Relaxed structures: amorphous Ta38Si37Y25 oxynitride with 40% N

A learned potential made each cell by melting and quenching, and set its density. DFT then relaxed only the atoms.

A cell of the glass (N20O30Si11Ta11Y7), relaxed in r2SCAN:
79
Lattice="10.2187 0 0 0 10.2187 0 0 0 10.2187" pbc="T T T"
Ta 3.221 6.097 0.215
N 5.313 9.982 0.219
O 10.149 0.491 0.453
Ta 8.656 6.477 0.509
O 9.582 8.052 0.482
O 9.591 4.772 0.73
O 6.796 6.807 0.75
Ta 4.837 3.27 0.856
N 4.329 7.602 1.029
O 2.635 9.733 1.076
O 0.835 2.973 1.244
Si 4.255 9.321 1.316
O 6.742 3.195 1.403
Ta 2.066 1.401 1.463
N 4.699 5.115 1.512
Si 5.499 6.534 1.808
N 3.688 2.166 1.914
O 1.792 5.825 2.037
Y 9.727 9.606 2.333
O 8.159 1.148 2.454
O 8.713 6.233 2.564
Si 7.481 2.614 2.686
Y 0.158 4.481 2.924
N 4.859 9.584 2.927
O 1.147 0.817 3.035
N 7.767 8.78 3.019
Si 1.859 6.798 3.335
O 0.796 8.068 3.305
Ta 6.624 0.044 3.38
N 6.097 6.741 3.449
Si 7.775 7.167 3.559
N 3.384 7.324 3.646
O 8.38 3.569 3.656
O 6.403 2.148 3.843
Ta 4.839 8.074 4.325
N 1.269 3.303 4.484
N 1.18 6.105 4.804
O 9.613 9.624 4.998
O 8.413 7.032 5.068
N 6.376 9.91 5.23
Y 0.904 1.143 5.271
Ta 0.436 8.044 5.384
Ta 7.404 3.045 5.519
Ta 1.494 4.407 5.918
N 1.775 9.13 6.081
O 3.917 0.378 6.275
N 8.85 2.082 6.3
O 5.874 2.208 6.299
N 7.052 4.753 6.315
N 4.41 7.866 6.28
Si 5.534 0.62 6.435
N 9.876 4.598 6.816
Si 3.321 9.095 6.766
Y 8.058 9.297 6.795
O 3.275 4.287 6.902
Y 4.991 5.715 6.883
Ta 8.44 6.01 6.994
O 9.776 7.588 7.045
N 1.342 2.511 7.138
Si 9.881 2.941 7.408
O 6.987 7.355 7.47
N 6.159 0.025 7.885
O 9.456 10.139 8.337
O 3.222 9.081 8.381
Ta 2.808 2.935 8.528
O 8.515 5.925 8.93
O 4.358 6.238 8.853
Y 5.352 8.253 8.938
N 9.499 2.636 9.074
O 1.309 4.247 9.098
N 4.939 2.358 9.248
Y 1.197 9.138 9.341
Si 5.936 0.912 9.364
Si 9.09 1.018 9.5
O 2.169 1.534 9.6
O 1.842 7.137 9.822
O 7.523 1.078 9.87
O 3.367 4.118 10.005
Si 0.198 3.645 10.089

A cell of the glass (N20O30Si11Ta11Y7), relaxed in r2SCAN:
79
Lattice="10.2187 0 0 0 10.2187 0 0 0 10.2187" pbc="T T T"
O 6.797 9.174 0.051
Ta 6.75 3.391 0.165
O 7.606 1.752 0.254
N 1.521 5.556 0.349
Ta 3.437 4.938 0.45
N 7.921 4.875 0.597
Ta 9.863 4.673 0.762
N 4.971 3.502 0.925
Y 6.98 7.041 0.852
O 9.81 0.268 1.116
N 4.499 6.412 1.112
O 10.119 2.903 1.223
O 4.142 9.133 1.337
O 2.247 0.456 1.574
N 9.254 7.798 1.827
Ta 0.59 8.882 1.765
Y 7.673 0.076 1.871
N 2.663 3.722 1.987
O 1.977 7.525 2.342
Si 3.604 0.035 2.427
Si 4.195 3.041 2.371
Ta 3.836 7.475 2.635
N 10.058 5.312 2.674
O 6.538 8.578 2.661
Y 0.857 1.66 2.798
O 6.954 1.836 2.915
N 4.258 1.475 3.023
Si 9.23 6.719 3.215
Ta 1.673 4.839 3.268
O 7.589 6.381 3.304
N 0.741 9.72 3.522
O 4.916 3.814 3.657
O 3.644 9.231 3.735
O 3.06 5.894 3.909
Si 6.699 7.628 3.965
N 5.148 7.016 4.176
O 8.517 10.073 4.268
Ta 5.852 1.957 4.412
N 1.373 3.411 4.44
N 9.636 7.417 4.692
Si 9.881 9.108 4.682
Ta 5.055 5.25 5.146
O 7.78 2.257 5.253
O 7.014 8.217 5.449
N 5.923 0.41 5.536
O 6.834 5.442 5.942
Y 4.461 8.849 5.902
N 5.594 3.282 6.033
Ta 7.881 0.369 6.113
Si 1.681 3.142 6.085
N 9.905 9.641 6.327
O 0.865 1.781 6.445
O 3.207 2.763 6.455
N 3.986 5.855 6.481
Ta 7.41 3.519 6.753
Y 8.365 7.063 6.836
O 2.548 9.73 6.802
O 8.962 4.754 6.875
Si 1.065 0.214 6.981
N 1.423 4.602 7.04
O 8.304 1.774 7.508
Si 2.834 5.468 7.604
O 7.528 9.458 7.69
Ta 4.533 2.954 7.848
Si 10.207 4.855 7.934
O 4.96 8.925 8.183
O 2.447 6.868 8.38
N 6.445 3.515 8.483
O 1.053 0.416 8.617
N 9.998 6.371 8.679
O 6.957 7.174 8.734
Si 6.492 8.743 8.732
O 4.186 1.432 8.789
N 3.59 4.417 8.766
O 9.997 3.688 9.057
Y 3.109 9.74 9.224
Y 9.598 1.551 9.454
Si 1.192 6.871 9.465
O 1.348 8.365 10.102

A cell of the glass (N20O30Si11Ta11Y7), relaxed in r2SCAN:
79
Lattice="10.2187 0 0 0 10.2187 0 0 0 10.2187" pbc="T T T"
O 1.251 8.166 0.122
N 3.514 3.135 0.271
Si 4.859 2.086 0.498
O 8.992 5.416 0.461
Si 2.543 1.747 0.573
Y 10.106 3.547 0.558
Ta 9.653 8.808 0.559
N 3.872 0.676 0.822
N 1.64 5.071 0.847
O 5.435 8.238 0.982
N 9.853 0.349 1.096
N 6.564 5.343 1.136
O 7.917 8.289 1.237
O 5.853 2.36 1.742
Ta 5.034 6.291 1.685
Ta 1.574 6.748 1.805
O 1.601 2.194 1.858
O 3.284 7.518 1.896
O 10.052 7.486 2.108
N 4.248 4.797 2.659
Y 4.208 9.405 2.7
Ta 0.335 0.797 2.838
Y 8.143 6.458 2.779
O 9.619 2.831 2.876
N 1.653 9.685 3.11
Ta 5.643 3.575 3.223
O 5.845 7.054 3.367
O 1.647 6.015 3.534
O 8.99 0.148 3.749
Y 2.455 3.896 3.652
N 7.161 4.564 3.895
N 6.222 9.58 3.9
O 7.229 1.986 4.132
O 9.636 5.137 4.229
Si 7.469 0.369 4.31
Ta 8.597 3.45 4.368
N 4.449 2.846 4.537
Si 6.371 8.029 4.604
O 7.95 7.612 4.787
N 3.543 8.912 4.865
O 1.227 1.289 4.951
Ta 1.752 9.533 5.125
Ta 0.587 5.994 5.53
N 0.637 7.952 5.658
N 2.019 4.684 5.817
O 7.786 0.189 5.949
Si 4.822 2.349 6.106
O 5.723 7.827 6.097
O 5.098 0.782 6.307
N 8.99 2.877 6.327
Ta 4.287 9.315 6.605
Y 8.92 8.309 6.741
Si 8.647 1.235 6.884
O 6.092 3.03 6.875
O 3.502 2.809 7.024
N 9.592 5.654 6.994
Si 3.102 4.437 7.054
O 4.507 5.269 7.057
N 2.572 10.08 7.083
O 9.935 0.308 7.17
Y 1.367 1.801 7.29
Si 9.172 4.124 7.639
O 3.356 7.699 7.789
O 7.78 1.437 8.228
Si 6.779 2.718 8.316
Ta 4.874 6.678 8.279
O 2.396 4.595 8.499
O 0.048 3.335 8.587
N 5.333 8.963 8.555
N 7.729 4.074 8.753
N 6.822 6.676 9.027
O 8.645 8.826 9.069
Y 2.881 9.332 9.343
O 5.718 2.172 9.374
O 1.734 1.186 9.508
Ta 6.728 8.449 9.765
Si 7.525 5.339 9.94
N 4.2 5.907 9.929
Si 2.973 4.697 10.032

A cell of the glass (N20O30Si11Ta11Y7), relaxed in r2SCAN:
79
Lattice="10.2187 0 0 0 10.2187 0 0 0 10.2187" pbc="T T T"
O 4.934 0.123 0.075
Ta 3.494 1.508 0.157
O 8.941 8.1 0.271
Ta 3.438 4.937 0.528
O 7.278 0.31 0.64
Si 0.577 1.366 0.749
N 2.083 0.47 1.052
Y 7.131 5.468 1.275
O 9.745 0.297 1.418
Y 6.011 8.732 1.436
N 0.309 2.88 1.45
N 5.029 4.547 1.513
Si 0.678 6.39 1.51
Si 9.61 8.876 1.537
N 0.965 8.116 1.616
N 2.133 5.49 1.907
O 4.273 1.982 1.95
O 7.913 3.654 2.035
O 3.833 8.806 2.048
Si 2.238 9.199 2.068
N 9.547 5.935 2.493
Si 4.766 3.334 2.67
Ta 9.629 3.771 2.822
O 6.848 6.819 2.874
N 8.641 8.792 2.914
Y 7.87 0.743 3.205
O 5.83 10.029 3.271
Si 2.325 5.104 3.607
O 5.975 2.922 3.781
N 2.167 9.373 3.805
N 3.724 4.027 3.928
Ta 8.55 7.117 3.906
O 9.07 2.386 4.08
N 1.034 4.147 4.233
Ta 4.195 9.62 4.164
N 2.031 6.46 4.539
O 4.633 7.961 4.868
Si 1.583 8.08 4.872
O 8.86 5.304 5.009
N 10.138 7.604 5.15
Ta 5.252 3.84 5.311
O 5.734 5.612 5.375
N 4.274 0.746 5.527
Y 2.091 2.578 5.542
O 7.117 7.853 5.519
O 8.011 0.269 5.567
Ta 0.406 5.557 5.696
Si 5.647 7.174 5.855
O 0.713 1.098 6.163
Y 9.038 2.2 6.25
O 2.379 8.505 6.301
O 6.64 3.124 6.63
O 4.061 3.197 6.657
O 0.561 3.649 6.758
O 2.189 5.71 7.023
Ta 7.737 9.198 7.015
Ta 4.81 1.33 7.298
N 5.075 7.204 7.455
O 9.916 5.86 7.657
Ta 2.878 7.159 7.813
Y 1.308 10.15 7.841
O 9.416 9.35 7.855
N 6.426 0.061 7.986
N 7.755 7.478 8.095
Si 6.889 3.459 8.303
N 3.354 0.939 8.36
O 8.488 3.204 8.399
Si 6.321 6.718 8.585
O 6.527 5.021 8.691
N 1.37 8.018 8.675
Ta 9.725 7.391 8.78
Y 0.371 3.877 8.984
N 5.876 2.334 9.102
O 0.499 1.53 9.338
O 3.472 6.286 9.461
Si 6.337 0.744 9.624
N 2.77 3.311 10.008
O 0.225 5.926 10.171
O 6.085 7.06 10.168

A cell of the glass (N21O30Si11Ta11Y8), relaxed in r2SCAN:
81
Lattice="10.3144 0 0 0 10.3144 0 0 0 10.3144" pbc="T T T"
O 1.94 0.15 0.031
O 4.36 3.073 0.012
O 0.033 5.056 0.091
Si 2.786 6.972 0.391
Si 5.653 7.661 0.356
Si 0.829 9.315 0.354
O 4.064 8.017 0.57
N 1.777 2.64 0.909
N 6 6.03 0.858
Si 5.247 0.153 1.012
O 6.504 1.224 1.132
N 6.287 9.042 1.202
Ta 10.09 3.372 1.278
N 9.074 1.748 1.456
Y 0.023 6.732 1.629
N 2.393 6.259 1.908
O 0.31 9.045 1.878
N 8.734 4.645 1.998
O 4.083 0.48 2.104
Ta 7.164 5.635 2.478
N 8.075 7.315 2.556
Ta 7.717 1.543 2.723
Si 7.14 8.75 2.714
Ta 2.249 2.079 2.766
O 6.475 3.327 2.985
N 0.657 3.145 3.127
N 8.079 10.044 3.369
Si 2.46 6.492 3.578
N 3.684 2.841 3.737
O 5.887 8.576 3.762
N 1.734 0.507 3.884
O 0.886 7.049 3.857
Si 5.352 2.747 4.013
Y 10.227 9.123 4.074
O 5.907 1.191 4.221
O 3.561 7.597 4.201
Y 4.128 10.06 4.233
O 6.248 5.875 4.309
O 8.69 2.185 4.431
Si 10.001 3.151 4.5
O 2.28 5.304 4.779
O 9.615 4.664 4.875
Ta 5.343 7.321 5.323
Si 1.61 0.91 5.548
O 5.485 3.32 5.532
O 0.74 2.454 5.719
Ta 0.456 6.018 5.76
N 9.816 7.538 5.878
Y 7.311 0.466 6.131
O 3.118 1.184 6.064
Y 3.335 3.566 6.114
N 5.327 9.205 6.224
O 0.691 10.088 6.216
N 4.339 6.298 6.581
O 7 6.987 6.605
Y 6.468 4.816 6.725
O 1.688 6.597 7.253
O 8.905 1.575 7.404
N 9.927 4.598 7.425
O 8.206 9.214 7.476
Ta 0.042 2.762 7.826
Si 3.249 6.789 7.823
O 4.698 4.061 7.857
Si 7.534 7.799 7.944
Y 0.226 8.448 7.876
O 3.321 8.449 8.041
O 6.312 0.667 8.052
Ta 5.006 9.477 8.113
N 1.928 2.438 8.295
N 8.783 6.995 8.77
N 7.043 4.598 8.94
N 6.101 8.098 8.954
Ta 8.92 5.155 9.068
N 3.533 6.002 9.369
Y 8.192 0.883 9.539
O 9.526 2.838 9.55
Ta 5.076 4.636 9.621
O 9.885 9.782 9.681
O 4.495 0.334 9.845
Ta 2.802 1.813 9.873
N 1.34 7.768 10.138

A cell of the glass (N20O30Si11Ta11Y7), relaxed in r2SCAN:
79
Lattice="10.2187 0 0 0 10.2187 0 0 0 10.2187" pbc="T T T"
O 8.097 7.491 0.221
O 5.663 9.143 0.213
O 2.686 3.207 0.34
Ta 4.384 5.01 0.468
Ta 1.106 4.336 0.777
N 5.414 6.521 0.77
N 2.679 5.701 0.935
N 2.736 0.276 1.202
Y 8.963 1.611 1.317
Si 1.77 7.118 1.308
O 7.556 4.67 1.382
Ta 4.028 1.673 1.544
N 0.29 6.168 1.473
Ta 8.511 6.359 1.573
O 0.169 3.112 1.756
N 4.944 3.682 1.891
Y 5.155 8.459 2.231
Si 6.532 3.95 2.419
N 5.357 0.622 2.462
N 2.537 7.957 2.65
O 7.268 2.474 2.743
N 7.529 7.337 2.937
O 9.805 0.388 3.033
O 3.079 2.049 3.195
Y 1.804 0.252 3.265
Si 6.414 1.273 3.548
O 9.011 5.039 3.509
O 1.733 4.285 3.831
O 6.262 4.718 3.849
O 7.469 0.22 4.169
Y 3.804 3.945 4.238
Ta 7.485 6.171 4.443
O 4.639 8.49 4.408
Si 9.063 0.493 4.519
Ta 2.816 7.723 4.587
Ta 0.291 5.088 4.674
O 1.124 6.723 4.776
O 5.806 2.009 4.871
O 9.316 2.107 4.887
N 2.115 9.398 5.28
N 3.748 6.023 5.469
O 9.024 6.222 5.647
N 9.534 9.783 5.802
N 6.736 7.09 5.879
O 4.059 2.929 6.339
Si 9.935 2.414 6.391
Si 5.628 2.533 6.392
N 0.156 4.073 6.445
Y 5.682 8.859 6.407
Si 0.911 9.95 6.365
O 1.087 1.449 6.543
O 6.472 3.872 6.726
Ta 8.205 6.992 7.313
Ta 3.72 6.119 7.357
O 2.309 7.346 7.442
O 8.881 2.054 7.521
O 5.964 1.394 7.561
O 2.193 4.823 7.92
Si 0.543 4.927 7.893
N 4.849 7.58 8.024
N 7.429 8.628 7.997
N 0.735 9.304 7.968
N 10.145 6.496 8.088
Y 8.89 0.094 8.294
Si 6.362 4.492 8.272
Y 3.095 2.758 8.35
Si 1.067 7.708 8.431
N 7.24 5.878 8.453
O 2.819 0.662 8.579
N 4.678 4.673 8.665
Si 6.315 1.779 9.207
O 6.884 3.297 9.241
O 0.254 4.091 9.313
Ta 6.169 7.685 9.461
Ta 1.741 10.058 9.801
O 7.495 0.946 9.897
O 4.853 1.81 9.884
O 0.06 0.671 10.116
N 1.598 8.06 10.069
